Relaxed point defects in H3Al29In6P36 (P3m1)

Each is one defect in a periodic cell, named by the atoms that it adds and removes. Nearby atoms may have rearranged, and its site needn't be the most stable one. Unless it was free, the lattice is the bulk crystal's, which may come from another functional.

One In vacancy (Al29H3In5P36, charge +1), loosely relaxed in r2SCAN:
73
Lattice="-5.8854 -10.1938 0 -11.7708 0 0 0 0 -12.8643" pbc="T T T"
Al -9.789 -3.574 -12.855
Al -13.657 -10.192 -12.829
Al -9.868 -10.184 -12.832
Al -15.661 -6.788 -12.803
Al -7.885 -6.775 -12.792
P -11.788 -6.94 -10.492
P -13.702 -3.646 -10.512
P -9.827 -3.629 -10.503
P -5.881 -3.376 -10.491
P -7.923 -0.034 -10.466
P -3.862 -0.008 -10.466
P -7.753 -6.757 -10.358
P -4.048 -6.799 -10.363
In -1.557 -1.179 -9.761
In -10.28 -1.141 -9.772
Al -13.772 -8.005 -9.657
Al -9.779 -7.978 -9.66
P -5.909 -7.953 -9.678
Al -11.76 -4.718 -9.685
Al -5.887 -1.123 -9.674
Al -7.814 -4.477 -9.638
Al -3.959 -4.502 -9.64
P -5.884 -7.858 -7.381
P -13.724 -7.935 -7.279
P -9.803 -7.926 -7.282
P -11.757 -4.574 -7.292
P -7.826 -4.477 -7.265
P -3.919 -4.484 -7.266
P -5.875 -1.127 -7.282
P -9.807 -1.14 -7.191
P -1.949 -1.141 -7.184
Al -9.816 -10.185 -6.49
Al -11.768 -6.816 -6.461
Al -15.648 -6.744 -6.527
Al -7.887 -6.733 -6.527
Al -13.695 -3.424 -6.481
Al -9.824 -3.417 -6.482
Al -11.762 -0.006 -6.517
Al -7.833 -0.002 -6.487
Al -5.874 -3.37 -6.442
P -5.899 -10.176 -4.152
P -13.635 -10.148 -4.098
P -9.93 -10.123 -4.101
P -15.6 -6.766 -4.136
P -11.782 -6.837 -4.055
P -7.963 -6.737 -4.136
P -13.713 -3.571 -4.098
P -9.812 -3.57 -4.099
P -5.875 -3.4 -4.035
In -5.903 -7.867 -3.251
Al -11.762 -4.618 -3.253
Al -3.918 -4.567 -3.267
Al -7.834 -4.546 -3.261
In -9.78 -1.191 -3.282
In -2.028 -1.19 -3.292
Al -13.718 -7.933 -3.249
Al -9.834 -7.915 -3.246
Al -5.888 -1.13 -3.247
P -11.759 -4.602 -0.858
P -13.755 -7.954 -0.821
P -9.78 -7.946 -0.819
P -7.805 -4.577 -0.842
P -3.943 -4.585 -0.845
P -5.873 -1.15 -0.837
P -5.89 -7.781 -0.698
P -9.606 -1.31 -0.73
P -2.149 -1.309 -0.736
H -5.872 -9.117 -0.247
H -10.748 -0.654 -0.22
H -0.992 -0.677 -0.243
Al -11.773 -6.852 -0.028
Al -13.735 -3.577 -0.004
Al -5.874 -3.409 -0.023

One In vacancy (Al29H3In5P36, charge +3), relaxed in r2SCAN:
73
Lattice="-5.8854 -10.1938 0 -11.7708 0 0 0 0 -12.8643" pbc="T T T"
Al -15.662 -6.804 -12.844
Al -7.871 -6.808 -12.834
P -13.65 -10.11 -10.548
P -9.922 -10.087 -10.547
P -11.785 -6.855 -10.501
P -13.713 -3.655 -10.537
P -9.795 -3.669 -10.538
P -5.882 -3.366 -10.504
P -7.723 -6.83 -10.389
P -4.048 -6.829 -10.395
P -5.887 -7.981 -9.662
Al -5.891 -1.118 -9.664
Al -13.745 -7.922 -9.626
Al -9.806 -7.909 -9.625
Al -11.758 -4.664 -9.627
Al -7.755 -4.56 -9.64
Al -3.997 -4.548 -9.638
In -2.316 -1.386 -9.57
In -9.446 -1.417 -9.544
P -5.887 -7.846 -7.39
P -13.718 -7.921 -7.269
P -9.817 -7.912 -7.268
P -11.76 -4.549 -7.263
P -7.823 -4.481 -7.274
P -3.923 -4.484 -7.272
P -5.88 -1.123 -7.28
P -9.796 -1.141 -7.11
P -1.979 -1.138 -7.121
Al -5.893 -10.144 -6.557
Al -15.643 -6.739 -6.521
Al -7.898 -6.731 -6.52
Al -13.685 -10.159 -6.441
Al -9.857 -10.149 -6.444
Al -11.773 -6.797 -6.44
Al -13.711 -3.454 -6.435
Al -9.813 -3.457 -6.432
Al -5.874 -3.374 -6.439
P -5.905 -10.185 -4.2
P -13.644 -10.141 -4.077
P -9.94 -10.112 -4.08
P -15.607 -6.764 -4.145
P -7.959 -6.738 -4.143
P -13.721 -3.564 -4.074
P -9.803 -3.566 -4.073
P -11.785 -6.823 -4.05
P -5.878 -3.403 -4.047
Al -13.721 -7.916 -3.261
Al -9.838 -7.896 -3.257
In -5.903 -7.88 -3.282
Al -11.763 -4.609 -3.252
Al -7.82 -4.555 -3.265
Al -3.931 -4.57 -3.275
In -9.796 -1.18 -3.287
In -2.03 -1.178 -3.298
Al -5.895 -1.142 -3.269
P -11.76 -4.579 -0.857
P -3.946 -4.593 -0.854
P -5.878 -1.176 -0.873
P -13.74 -7.937 -0.838
P -9.793 -7.928 -0.836
P -7.797 -4.597 -0.847
P -5.881 -7.807 -0.734
P -9.623 -1.291 -0.728
P -2.147 -1.285 -0.737
H -5.86 -9.14 -0.286
H -10.757 -0.651 -0.188
H -1.002 -0.649 -0.23
Al -13.642 -10.186 -0.065
Al -9.896 -10.174 -0.063
Al -13.749 -3.555 -0.058
Al -9.771 -3.561 -0.053
Al -11.772 -6.826 -0.046
Al -5.874 -3.424 -0.044

One In vacancy (Al29H3In5P36, charge -1), relaxed in r2SCAN:
73
Lattice="-5.8854 -10.1938 0 -11.7708 0 0 0 0 -12.8643" pbc="T T T"
Al -13.643 -10.165 -12.817
Al -9.909 -10.171 -12.826
Al -15.528 -6.698 -12.75
Al -9.743 -3.581 -12.815
Al -13.702 -3.509 -12.804
Al -7.856 -6.811 -12.74
P -13.756 -10.17 -10.468
P -9.854 -10.172 -10.475
P -11.766 -6.836 -10.509
P -15.6 -6.707 -10.458
P -9.743 -3.581 -10.471
P -13.622 -3.35 -10.458
P -5.832 -3.408 -10.492
P -7.86 -6.857 -10.322
In -10.259 -1.025 -9.815
Al -13.742 -7.892 -9.744
Al -9.859 -7.944 -9.675
Al -11.746 -4.603 -9.723
Al -7.761 -4.56 -9.654
Al -3.803 -4.506 -9.741
Al -5.917 -1.142 -9.709
In -1.578 -0.782 -9.643
P -6.418 -8.434 -9.528
P -6.014 -8.005 -7.352
P -13.735 -7.962 -7.328
P -9.864 -7.958 -7.282
P -11.753 -4.578 -7.306
P -7.822 -4.556 -7.264
P -3.921 -4.531 -7.325
P -5.897 -1.167 -7.301
P -9.823 -1.165 -7.173
P -1.982 -1.189 -7.118
Al -3.95 -6.82 -6.653
Al -11.809 -6.825 -6.481
Al -7.922 -6.824 -6.503
Al -13.721 -3.48 -6.498
Al -9.804 -3.442 -6.496
Al -5.868 -3.42 -6.481
Al -7.853 -0.024 -6.513
Al -3.962 -0.021 -6.491
Al -11.793 -0.061 -6.439
P -15.623 -6.787 -4.206
P -13.638 -10.16 -4.117
P -9.948 -10.132 -4.099
P -11.789 -6.833 -4.068
P -7.97 -6.767 -4.109
P -13.705 -3.587 -4.107
P -9.793 -3.593 -4.099
P -5.876 -3.425 -4.059
P -0.014 -0.008 -4.081
Al -13.73 -7.935 -3.285
Al -3.909 -4.589 -3.291
In -9.765 -1.216 -3.265
Al -5.9 -1.151 -3.254
In -2.05 -1.209 -3.276
Al -9.851 -7.923 -3.234
In -5.892 -7.876 -3.197
Al -11.754 -4.619 -3.24
Al -7.824 -4.578 -3.242
P -13.716 -7.947 -0.876
P -3.882 -4.531 -0.879
P -5.889 -1.162 -0.85
P -9.771 -7.939 -0.822
P -11.74 -4.566 -0.843
P -7.776 -4.605 -0.822
P -5.804 -7.711 -0.652
P -9.572 -1.321 -0.717
P -2.161 -1.263 -0.726
H -1.024 -0.557 -0.294
H -5.732 -9.048 -0.206
H -10.743 -0.699 -0.236
Al -11.762 -6.829 -0.03
Al -5.84 -3.425 -0.015

One In vacancy (Al29H3In5P36, charge -3), loosely relaxed in r2SCAN:
73
Lattice="-5.8854 -10.1938 0 -11.7708 0 0 0 0 -12.8643" pbc="T T T"
Al -9.805 -3.516 -12.852
Al -13.633 -10.156 -12.849
Al -15.611 -6.711 -12.755
Al -7.943 -6.748 -12.767
H -0.217 -0.218 -11.667
P -13.674 -10.127 -10.492
P -9.958 -10.123 -10.521
P -11.784 -6.816 -10.511
P -7.849 -6.849 -10.462
P -3.946 -6.82 -10.455
P -13.73 -3.481 -10.509
P -9.812 -3.508 -10.489
P -5.892 -3.424 -10.494
P -5.975 -9.749 -10.394
Al -9.801 -7.868 -9.737
Al -13.773 -7.85 -9.735
Al -11.785 -4.585 -9.725
Al -7.852 -4.649 -9.738
Al -3.903 -4.622 -9.738
In -9.975 -1.055 -9.724
Al -5.914 -1.145 -9.712
In -1.939 -1.062 -9.669
P -5.891 -7.956 -7.297
P -13.738 -7.928 -7.308
P -9.815 -7.936 -7.306
P -7.839 -4.561 -7.313
P -3.933 -4.555 -7.308
P -11.777 -4.549 -7.305
P -5.897 -1.162 -7.3
P -1.977 -1.152 -7.102
P -9.828 -1.147 -7.138
Al -13.73 -10.189 -6.516
Al -9.845 -10.189 -6.49
Al -7.797 -6.852 -6.532
Al -11.776 -6.819 -6.505
Al -3.992 -6.848 -6.535
Al -13.755 -3.446 -6.479
Al -9.797 -3.446 -6.507
Al -5.891 -3.432 -6.505
Al -5.902 -10.118 -6.437
P -13.646 -10.136 -4.12
P -9.945 -10.124 -4.101
P -15.595 -6.758 -4.131
P -11.79 -6.815 -4.083
P -7.996 -6.74 -4.128
P -9.817 -3.567 -4.113
P -13.731 -3.549 -4.093
P -5.888 -3.415 -4.073
P -0.071 -0.034 -4.078
Al -13.717 -7.912 -3.258
In -5.912 -7.876 -3.254
Al -7.851 -4.558 -3.263
Al -3.919 -4.568 -3.257
In -9.795 -1.181 -3.278
Al -5.905 -1.136 -3.266
Al -9.86 -7.91 -3.242
Al -11.781 -4.599 -3.248
In -2.088 -1.204 -3.101
P -13.742 -7.925 -0.857
P -9.814 -7.948 -0.85
P -11.794 -4.537 -0.85
P -7.841 -4.54 -0.863
P -3.924 -4.52 -0.86
P -5.881 -1.152 -0.865
P -5.882 -7.65 -0.731
P -9.597 -1.263 -0.74
P -1.912 -1.1 -0.626
H -5.904 -8.991 -0.301
H -10.782 -0.619 -0.33
Al -11.773 -6.811 -0.04
Al -5.886 -3.41 -0.026
Al -1.998 -3.347 -0.031
Al -3.906 -0.047 -0.035

One In vacancy (Al29H3In5P36, charge +2, atomic moments summing to 0.4 μB), relaxed in r2SCAN:
73
Lattice="-5.8854 -10.1938 0 -11.7708 0 0 0 0 -12.8643" pbc="T T T"
Al -15.657 -6.795 -12.825
Al -7.877 -6.79 -12.811
P -13.725 -10.177 -10.501
P -9.845 -10.147 -10.502
P -11.784 -6.897 -10.5
P -13.703 -3.657 -10.528
P -9.811 -3.642 -10.523
P -5.88 -3.376 -10.498
P -7.737 -6.792 -10.372
P -4.042 -6.818 -10.379
P -5.894 -7.971 -9.667
Al -11.751 -4.692 -9.663
In -1.931 -1.267 -9.666
In -9.941 -1.226 -9.687
Al -5.895 -1.134 -9.662
Al -13.751 -7.969 -9.647
Al -9.792 -7.942 -9.646
Al -7.788 -4.508 -9.637
Al -3.979 -4.521 -9.635
P -5.883 -7.856 -7.386
P -13.717 -7.929 -7.278
P -9.809 -7.92 -7.278
P -11.756 -4.562 -7.283
P -7.825 -4.479 -7.269
P -3.92 -4.484 -7.267
P -5.876 -1.129 -7.279
P -9.802 -1.138 -7.147
P -1.96 -1.138 -7.141
Al -13.7 -10.178 -6.468
Al -9.839 -10.167 -6.468
Al -5.879 -10.175 -6.522
Al -11.768 -6.807 -6.453
Al -15.641 -6.743 -6.526
Al -7.891 -6.733 -6.526
Al -13.7 -3.444 -6.459
Al -9.818 -3.437 -6.461
Al -5.874 -3.373 -6.438
P -5.904 -10.178 -4.164
P -13.64 -10.145 -4.089
P -9.936 -10.12 -4.092
P -15.603 -6.766 -4.142
P -11.783 -6.831 -4.055
P -7.96 -6.738 -4.141
P -13.716 -3.569 -4.087
P -9.808 -3.567 -4.088
P -5.876 -3.403 -4.039
Al -13.718 -7.925 -3.256
Al -9.835 -7.908 -3.253
In -5.902 -7.871 -3.259
Al -11.761 -4.615 -3.255
Al -7.829 -4.552 -3.264
Al -3.924 -4.57 -3.272
In -9.787 -1.185 -3.282
In -2.031 -1.186 -3.292
Al -5.893 -1.137 -3.257
P -11.758 -4.593 -0.86
P -5.876 -1.163 -0.854
P -13.745 -7.947 -0.831
P -9.783 -7.939 -0.83
P -7.801 -4.587 -0.845
P -3.942 -4.589 -0.849
P -5.884 -7.792 -0.709
P -9.611 -1.3 -0.727
P -2.151 -1.297 -0.733
H -5.863 -9.126 -0.259
H -10.752 -0.656 -0.202
H -0.997 -0.663 -0.239
Al -13.647 -10.188 -0.008
Al -9.885 -10.178 -0.013
Al -11.769 -6.842 -0.04
Al -13.739 -3.567 -0.034
Al -9.781 -3.568 -0.023
Al -5.873 -3.418 -0.034

One In vacancy (Al29H3In5P36, charge -2, atomic moments summing to 0.5 μB), loosely relaxed in r2SCAN:
73
Lattice="-5.8854 -10.1938 0 -11.7708 0 0 0 0 -12.8643" pbc="T T T"
Al -13.631 -10.173 -12.862
Al -9.817 -3.52 -12.859
Al -7.961 -6.743 -12.78
H -0.157 -0.159 -11.686
P -13.669 -10.165 -10.499
P -9.957 -10.126 -10.522
P -11.801 -6.819 -10.512
P -7.872 -6.828 -10.47
P -15.554 -6.736 -10.522
P -13.754 -3.496 -10.507
P -9.847 -3.515 -10.493
P -5.929 -3.418 -10.496
P -5.937 -9.728 -10.391
Al -13.715 -7.947 -9.67
Al -9.805 -7.885 -9.719
Al -11.806 -4.593 -9.702
Al -7.885 -4.632 -9.719
Al -3.97 -4.536 -9.671
Al -5.905 -1.151 -9.692
In -9.967 -1.078 -9.705
In -1.94 -1.042 -9.666
P -13.736 -7.939 -7.279
P -9.812 -7.938 -7.302
P -5.882 -7.945 -7.309
P -11.785 -4.555 -7.295
P -7.847 -4.555 -7.306
P -3.941 -4.547 -7.278
P -5.89 -1.163 -7.29
P -9.825 -1.152 -7.132
P -1.97 -1.143 -7.11
Al -9.839 -10.189 -6.479
Al -11.768 -6.82 -6.493
Al -7.796 -6.846 -6.535
Al -3.993 -6.848 -6.519
Al -13.748 -3.433 -6.471
Al -9.807 -3.449 -6.499
Al -5.905 -3.425 -6.489
Al -7.84 -0.012 -6.503
Al -5.893 -10.112 -6.443
P -13.644 -10.145 -4.116
P -9.941 -10.126 -4.095
P -15.592 -6.755 -4.125
P -11.788 -6.816 -4.08
P -7.996 -6.738 -4.134
P -9.825 -3.568 -4.111
P -13.732 -3.542 -4.091
P -5.897 -3.415 -4.068
P -0.066 -0.031 -4.087
Al -13.713 -7.922 -3.275
In -5.914 -7.875 -3.276
Al -7.859 -4.558 -3.266
Al -3.923 -4.558 -3.272
In -9.796 -1.183 -3.283
Al -5.901 -1.139 -3.266
Al -9.858 -7.912 -3.247
Al -11.786 -4.6 -3.249
In -2.079 -1.197 -3.099
P -9.82 -7.952 -0.853
P -13.736 -7.942 -0.871
P -7.85 -4.541 -0.864
P -3.932 -4.513 -0.87
P -5.874 -1.158 -0.865
P -11.803 -4.545 -0.849
P -5.905 -7.666 -0.74
P -9.599 -1.27 -0.745
P -1.907 -1.103 -0.617
H -5.901 -9.01 -0.318
H -10.781 -0.617 -0.328
Al -11.778 -6.816 -0.05
Al -15.623 -6.728 -0.008
Al -5.899 -3.412 -0.035
Al -2 -3.354 -0.037
Al -3.904 -0.049 -0.037

One Al vacancy (Al28H3In6P36, charge +1), relaxed in r2SCAN:
73
Lattice="-5.8854 -10.1938 0 -11.7708 0 0 0 0 -12.8643" pbc="T T T"
Al -10.124 -10.094 -12.793
Al -7.965 -6.793 -12.836
Al -13.748 -3.448 -12.836
Al -9.611 -3.438 -12.717
P -8.106 -0.974 -12.596
P -11.786 -0.103 -10.854
P -15.651 -6.795 -10.531
P -11.816 -6.831 -10.542
P -8.005 -6.797 -10.478
P -13.76 -3.56 -10.48
P -5.893 -3.499 -10.475
P -7.821 -0.172 -10.537
P -10.003 -10.149 -10.449
P -9.824 -3.588 -10.41
Al -13.743 -7.969 -9.841
In -5.929 -8.076 -9.729
Al -9.919 -7.924 -9.656
Al -11.827 -4.643 -9.675
Al -3.931 -4.606 -9.665
Al -5.901 -1.261 -9.652
In -1.971 -1.137 -9.704
Al -7.843 -4.607 -9.641
In -9.98 -1.189 -9.57
P -13.762 -7.988 -7.393
P -9.868 -7.952 -7.266
P -11.815 -4.568 -7.288
P -7.855 -4.566 -7.259
P -3.96 -4.556 -7.28
P -5.951 -1.191 -7.268
P -5.935 -7.949 -7.16
P -2.049 -1.158 -7.131
P -9.872 -1.165 -7.007
Al -13.736 -10.182 -6.469
Al -15.704 -6.827 -6.534
Al -11.832 -6.827 -6.498
Al -7.919 -6.818 -6.47
Al -9.841 -3.512 -6.477
Al -5.914 -3.439 -6.451
Al -2.001 -3.449 -6.479
Al -4.035 -0.013 -6.456
Al -6.01 -10.187 -6.407
P -15.631 -6.734 -4.157
P -10.08 -10.129 -4.059
P -13.686 -10.036 -4.063
P -11.832 -6.772 -4.088
P -8.05 -6.747 -4.095
P -9.83 -3.614 -4.081
P -13.751 -3.546 -4.098
P -6.085 -10.145 -4.034
P -5.925 -3.403 -4.038
In -9.866 -1.162 -3.838
Al -3.944 -4.548 -3.277
Al -9.94 -7.906 -3.238
Al -13.752 -7.784 -3.179
In -5.931 -7.794 -3.234
Al -11.813 -4.57 -3.208
Al -7.849 -4.565 -3.244
Al -6.045 -1.151 -3.221
In -2.198 -1.208 -3.219
P -13.697 -7.774 -0.863
P -3.91 -4.491 -0.882
P -9.887 -7.903 -0.847
P -7.815 -4.571 -0.847
P -11.668 -4.315 -0.82
P -5.883 -7.669 -0.72
P -6.118 -1.22 -0.737
P -2.386 -1.219 -0.699
H -14.409 -9.95 -0.377
H -5.808 -9.016 -0.295
H -1.29 -0.45 -0.248
Al -11.8 -6.663 -0.078
Al -15.583 -6.699 -0.036
Al -5.853 -3.5 -0.002

One Al vacancy (Al28H3In6P36, charge -1), loosely relaxed in r2SCAN:
73
Lattice="-5.8854 -10.1938 0 -11.7708 0 0 0 0 -12.8643" pbc="T T T"
Al -10.402 -10.133 -12.813
Al -7.962 -6.921 -12.814
Al -9.594 -3.476 -12.804
Al -2.022 -3.438 -12.828
H -8.866 -0.219 -12.83
P -11.788 -0.082 -10.856
P -13.657 -10.122 -10.528
P -10.022 -10.129 -10.478
P -15.619 -6.762 -10.492
P -7.989 -6.792 -10.458
P -11.813 -6.75 -10.515
P -13.76 -3.526 -10.469
P -9.797 -3.505 -10.466
P -5.912 -3.411 -10.48
In -5.893 -8.066 -9.711
Al -13.703 -7.948 -9.702
Al -9.931 -7.9 -9.678
Al -11.778 -4.559 -9.677
Al -7.852 -4.564 -9.679
Al -3.957 -4.56 -9.675
In -9.82 -1.052 -9.667
In -1.967 -1.096 -9.701
Al -6.009 -1.114 -9.64
P -13.731 -7.896 -7.295
P -9.858 -7.927 -7.276
P -7.852 -4.559 -7.279
P -11.77 -4.508 -7.273
P -3.946 -4.527 -7.278
P -5.912 -1.177 -7.25
P -5.898 -7.963 -7.119
P -9.821 -1.138 -7.094
P -1.989 -1.115 -7.109
Al -13.723 -10.155 -6.51
Al -9.882 -10.187 -6.469
Al -15.688 -6.789 -6.493
Al -11.797 -6.765 -6.468
Al -7.893 -6.818 -6.484
Al -9.797 -3.423 -6.454
Al -5.909 -3.432 -6.468
Al -1.981 -3.413 -6.473
Al -11.775 -0.028 -6.334
P -13.606 -10.005 -4.154
P -9.985 -10.12 -4.085
P -8.013 -6.792 -4.101
P -15.608 -6.726 -4.122
P -11.784 -6.72 -4.068
P -13.74 -3.523 -4.085
P -9.78 -3.51 -4.062
P -5.914 -3.44 -4.069
P -11.754 -0.059 -3.938
Al -7.854 -4.604 -3.26
Al -3.931 -4.542 -3.256
Al -5.978 -1.158 -3.344
Al -9.925 -7.907 -3.232
In -5.901 -7.856 -3.235
Al -13.697 -7.793 -3.19
Al -11.759 -4.51 -3.221
In -2.102 -1.167 -3.193
In -9.599 -1.135 -3.188
P -13.691 -7.828 -0.865
P -7.821 -4.742 -0.861
P -3.938 -4.54 -0.86
P -6.333 -1.355 -0.945
P -9.945 -7.948 -0.833
P -11.702 -4.309 -0.829
P -8.581 -1.37 -0.765
P -5.872 -7.768 -0.711
P -2.577 -1.233 -0.696
H -5.733 -9.126 -0.337
Al -11.844 -6.647 -0.067
H -1.612 -0.368 -0.103
Al -15.574 -6.761 -0.01
Al -5.928 -3.556 -0.015

One Al vacancy (Al28H3In6P36, charge -3), loosely relaxed in r2SCAN:
73
Lattice="-5.8854 -10.1938 0 -11.7708 0 0 0 0 -12.8643" pbc="T T T"
Al -13.741 -3.484 -12.861
Al -7.919 -6.743 -12.849
P -11.765 -0.029 -10.771
P -13.618 -10.136 -10.593
P -9.945 -10.121 -10.481
P -15.555 -6.756 -10.492
P -11.785 -6.795 -10.506
P -7.948 -6.729 -10.476
P -13.711 -3.523 -10.48
P -9.79 -3.517 -10.5
P -5.864 -3.372 -10.482
Al -13.669 -8.008 -9.689
In -5.859 -7.999 -9.699
Al -9.863 -7.895 -9.694
Al -11.737 -4.585 -9.69
Al -7.821 -4.507 -9.691
Al -3.92 -4.545 -9.69
In -9.756 -1.062 -9.713
Al -5.97 -1.074 -9.657
In -1.936 -1.09 -9.676
P -13.699 -7.916 -7.266
P -9.796 -7.916 -7.28
P -11.746 -4.528 -7.278
P -7.807 -4.518 -7.277
P -3.906 -4.518 -7.278
P -5.859 -1.143 -7.246
P -5.861 -7.916 -7.116
P -9.782 -1.136 -7.116
P -1.954 -1.128 -7.099
Al -15.639 -6.774 -6.457
Al -11.757 -6.786 -6.455
Al -7.852 -6.772 -6.459
Al -9.781 -3.417 -6.453
Al -13.69 -10.177 -6.434
Al -9.826 -10.173 -6.439
Al -13.712 -3.423 -6.447
Al -5.857 -3.392 -6.438
Al -11.74 -0.004 -6.388
P -13.587 -10.1 -4.07
P -9.915 -10.099 -4.067
P -11.759 -6.78 -4.06
P -15.549 -6.727 -4.089
P -7.956 -6.728 -4.078
P -13.699 -3.527 -4.064
P -9.783 -3.532 -4.084
P -5.863 -3.398 -4.038
P -11.698 -0.033 -4.041
Al -9.847 -7.889 -3.214
In -5.858 -7.868 -3.234
Al -11.734 -4.571 -3.21
Al -7.825 -4.528 -3.225
Al -3.902 -4.534 -3.219
Al -5.869 -1.126 -3.156
In -2.002 -1.138 -3.201
Al -13.668 -7.876 -3.147
In -9.639 -1.184 -3.067
P -13.704 -7.959 -0.83
P -9.828 -7.927 -0.821
P -11.734 -4.518 -0.818
P -7.812 -4.523 -0.83
P -3.937 -4.512 -0.828
H -11.265 -1.325 -0.79
P -6.071 -1.114 -0.841
P -5.845 -7.674 -0.707
P -2.265 -1.214 -0.673
P -9.867 -1.105 -0.596
H -5.766 -9.018 -0.273
Al -11.848 -6.8 -0.076
Al -5.869 -3.297 -0.055
H -1.181 -0.512 -0.096
Al -15.507 -6.747 -0.027
Al -9.766 -3.374 -0.036
Al -4.215 -0.006 -0.01

One Al vacancy (Al28H3In6P36, charge -2, atomic moments summing to 0.5 μB), loosely relaxed in r2SCAN:
73
Lattice="-5.8854 -10.1938 0 -11.7708 0 0 0 0 -12.8643" pbc="T T T"
Al -2.017 -3.475 -12.85
Al -10.153 -10.169 -12.843
Al -7.952 -6.837 -12.836
Al -9.733 -3.449 -12.822
P -11.769 -0.065 -10.82
P -13.653 -10.141 -10.552
P -9.985 -10.134 -10.47
P -15.602 -6.761 -10.497
P -11.821 -6.794 -10.516
P -7.98 -6.763 -10.469
P -13.756 -3.534 -10.477
P -9.823 -3.521 -10.463
P -5.914 -3.391 -10.486
Al -13.708 -7.992 -9.698
In -5.888 -8.039 -9.712
Al -9.909 -7.904 -9.691
Al -11.786 -4.594 -9.684
Al -3.965 -4.554 -9.69
Al -7.854 -4.54 -9.68
In -9.795 -1.066 -9.675
Al -6.003 -1.097 -9.651
In -1.951 -1.1 -9.696
P -13.74 -7.9 -7.284
P -9.845 -7.928 -7.283
P -11.786 -4.528 -7.281
P -7.851 -4.54 -7.273
P -3.949 -4.523 -7.286
P -5.894 -1.16 -7.25
P -5.9 -7.946 -7.124
P -9.819 -1.147 -7.095
P -1.986 -1.128 -7.11
Al -13.72 -10.163 -6.485
Al -11.797 -6.784 -6.463
Al -7.893 -6.799 -6.475
Al -3.919 -6.78 -6.477
Al -9.819 -3.433 -6.453
Al -5.903 -3.41 -6.452
Al -1.985 -3.425 -6.463
Al -9.867 -10.184 -6.45
Al -11.775 -0.021 -6.367
P -13.636 -10.052 -4.129
P -9.981 -10.116 -4.069
P -11.799 -6.766 -4.067
P -8.007 -6.755 -4.094
P -15.611 -6.724 -4.109
P -13.75 -3.538 -4.08
P -9.819 -3.543 -4.076
P -5.923 -3.409 -4.052
P -11.766 -0.041 -3.995
Al -9.903 -7.901 -3.227
In -5.907 -7.859 -3.234
Al -13.718 -7.841 -3.176
Al -11.781 -4.56 -3.216
Al -7.868 -4.565 -3.231
Al -3.954 -4.536 -3.238
In -9.678 -1.175 -3.166
In -2.082 -1.168 -3.209
Al -5.965 -1.13 -3.234
P -13.734 -7.881 -0.858
P -6.136 -1.187 -0.87
P -9.892 -7.937 -0.833
P -7.847 -4.64 -0.834
P -3.975 -4.507 -0.844
P -11.751 -4.435 -0.822
P -8.887 -1.412 -0.785
P -5.868 -7.719 -0.708
P -2.324 -1.224 -0.688
H -5.759 -9.066 -0.292
H -1.201 -0.539 -0.162
Al -11.87 -6.748 -0.075
H -9.292 -0.235 -0.128
Al -15.561 -6.734 -0.024
Al -5.937 -3.4 -0.042

One P vacancy (Al29H3In6P35, charge +1), loosely relaxed in r2SCAN:
73
Lattice="-5.8854 -10.1938 0 -11.7708 0 0 0 0 -12.8643" pbc="T T T"
Al -13.655 -10.159 -12.862
Al -7.921 -6.733 -12.863
Al -13.742 -3.49 -12.862
Al -9.795 -3.485 -12.86
Al -5.89 -3.396 -12.855
P -0.021 -0.007 -10.702
P -13.649 -10.138 -10.487
P -9.924 -10.118 -10.491
P -15.604 -6.751 -10.49
P -11.781 -6.797 -10.489
P -7.961 -6.728 -10.487
P -13.725 -3.527 -10.487
P -9.807 -3.523 -10.484
P -5.88 -3.395 -10.454
In -5.902 -7.963 -9.673
Al -13.698 -7.908 -9.686
Al -9.855 -7.896 -9.68
Al -11.766 -4.581 -9.68
Al -7.841 -4.526 -9.666
Al -3.919 -4.539 -9.67
In -9.854 -1.121 -9.671
Al -5.892 -1.126 -9.67
In -1.962 -1.127 -9.676
P -13.714 -7.919 -7.287
P -9.807 -7.915 -7.282
P -11.755 -4.536 -7.283
P -7.829 -4.522 -7.26
P -3.922 -4.522 -7.265
P -5.876 -1.138 -7.265
P -5.882 -7.881 -7.077
P -9.764 -1.153 -7.075
P -1.993 -1.15 -7.082
Al -17.65 -10.191 -6.87
Al -13.677 -10.151 -6.452
Al -15.629 -6.771 -6.453
Al -11.764 -6.792 -6.481
Al -13.713 -3.459 -6.453
Al -9.854 -10.147 -6.449
Al -7.9 -6.766 -6.434
Al -9.808 -3.457 -6.437
Al -5.877 -3.395 -6.448
P -13.673 -10.109 -4.072
P -9.882 -10.112 -4.067
P -15.59 -6.782 -4.071
P -11.762 -6.79 -4.08
P -7.931 -6.781 -4.056
P -13.697 -3.501 -4.071
P -9.84 -3.475 -4.062
P -5.89 -3.397 -4.046
In -5.867 -8.162 -3.284
In -10.009 -0.999 -3.292
In -1.791 -1.036 -3.29
Al -13.667 -7.89 -3.227
Al -9.853 -7.892 -3.228
Al -11.76 -4.588 -3.228
Al -7.842 -4.525 -3.233
Al -3.946 -4.521 -3.221
Al -5.893 -1.15 -3.222
P -13.717 -7.919 -0.835
P -9.821 -7.914 -0.834
P -11.765 -4.543 -0.834
P -7.829 -4.516 -0.843
P -3.943 -4.516 -0.835
P -5.888 -1.152 -0.837
P -5.886 -7.749 -0.739
P -9.661 -1.217 -0.745
P -2.124 -1.224 -0.737
H -5.874 -8.999 -0.064
H -10.739 -0.583 -0.076
H -1.038 -0.599 -0.067
Al -9.898 -10.154 -0.001
Al -11.772 -6.793 -0.015
Al -15.624 -6.739 -0.001
